Relaxed structures: Cmcm TaB(111) on Cmcm NbB(111)

1 cell of TaB(111) on 1 of NbB(111), with [10-1] along [10-1]; the film is strained by +0.7% and +0.5% in the plane and −0.1% along its normal. The learned potential PET-MAD placed the film on the substrate, for up to three pairs of terminations. DFT then relaxed up to 6 Å on each side of the interface, with the rest of the substrate held and the rest of the film rigid, and the same atoms of each slab alone.

The interface (24 B, 12 Nb and 12 Ta atoms), relaxed in r2SCAN+rVV10:
48
Lattice="4.5663 0 0 -1.1868 4.5091 0 0 0 38.4" pbc="T T F"
B 1.218 3.875 6.808
Nb 0.127 0.001 6.905
Nb 2.412 1.817 7.411
B 0.116 2.564 7.43
B 3.576 3.246 8.9
Nb 1.291 3.988 9.119
Nb 0.193 1.231 9.53
B 2.473 1.971 9.743
B 1.37 2.653 11.114
Nb 3.657 3.396 11.306
Nb 2.56 0.649 11.762
B 0.277 1.379 11.953
B 3.747 2.083 13.316
Nb 1.464 2.814 13.507
Nb 0.374 0.07 13.973
B 2.653 0.801 14.159
B 1.56 1.506 15.526
Nb 3.839 2.237 15.713
Nb 1.565 4.002 16.18
B 0.463 0.224 16.365
B 3.938 0.93 17.734
Nb 1.649 1.661 17.92
Nb -0.623 3.425 18.387
B 1.654 4.157 18.576
B 1.748 0.365 19.938
Ta 4.025 1.084 20.12
Ta 1.751 2.85 20.585
B -0.539 3.571 20.77
B 2.933 4.297 22.13
Ta 1.833 0.507 22.314
Ta -0.445 2.271 22.776
B 1.834 2.992 22.958
B 0.738 3.717 24.321
Ta 3.016 4.438 24.506
Ta 1.924 1.692 24.965
B -0.36 2.414 25.153
B 3.109 3.136 26.513
Ta 0.826 3.859 26.701
Ta -0.274 1.118 27.149
B 2.009 1.842 27.333
B 0.905 2.552 28.708
Ta 3.185 3.271 28.906
Ta 2.085 0.531 29.31
B -0.199 1.249 29.524
Ta 0.974 2.694 31.044
B 3.257 1.96 31.055
Ta 3.265 4.483 31.478
B 2.161 0.597 31.625

The slab of Cmcm NbB(111) alone (12 B and 12 Nb atoms), relaxed in r2SCAN+rVV10:
24
Lattice="4.5663 0 0 -1.1868 4.5091 0 0 0 25.6" pbc="T T F"
B 1.218 3.875 6.973
Nb 0.127 0.001 7.07
Nb 2.412 1.817 7.576
B 0.116 2.564 7.595
B 3.576 3.246 9.065
Nb 1.291 3.988 9.285
Nb 0.193 1.231 9.695
B 2.473 1.971 9.908
B 1.37 2.653 11.279
Nb 3.657 3.396 11.471
Nb 2.56 0.649 11.927
B 0.277 1.379 12.118
B 3.747 2.083 13.481
Nb 1.464 2.814 13.672
Nb 0.378 0.07 14.132
B 2.66 0.811 14.32
B 1.555 1.506 15.69
Nb 3.843 2.235 15.91
Nb 1.561 4.007 16.321
B 0.468 0.223 16.53
B 3.925 0.929 18.026
Nb 1.624 1.679 18.03
Nb -0.636 3.472 18.529
B 1.633 4.133 18.621

The strained slab of Cmcm TaB(111) alone (12 B and 12 Ta atoms), relaxed in r2SCAN+rVV10:
24
Lattice="4.5663 0 0 -1.1868 4.5091 0 0 0 25.6" pbc="T T F"
B 1.746 0.381 6.982
Ta 4.012 0.999 7.144
B -0.528 3.509 7.503
Ta 1.753 2.815 7.6
B 2.891 4.273 9.118
Ta 1.801 0.472 9.304
Ta -0.486 2.249 9.716
B 1.804 2.96 9.924
B 0.695 3.683 11.295
Ta 2.977 4.415 11.482
Ta 1.888 1.666 11.933
B -0.396 2.389 12.121
B 3.073 3.111 13.481
Ta 0.79 3.833 13.669
Ta 4.257 1.092 14.118
B 1.973 1.817 14.301
B 0.869 2.527 15.677
Ta 3.149 3.246 15.874
Ta 2.049 0.505 16.279
B -0.234 1.224 16.492
B 3.221 1.935 18.023
Ta 0.938 2.668 18.012
Ta 3.229 4.458 18.446
B 2.125 0.571 18.593
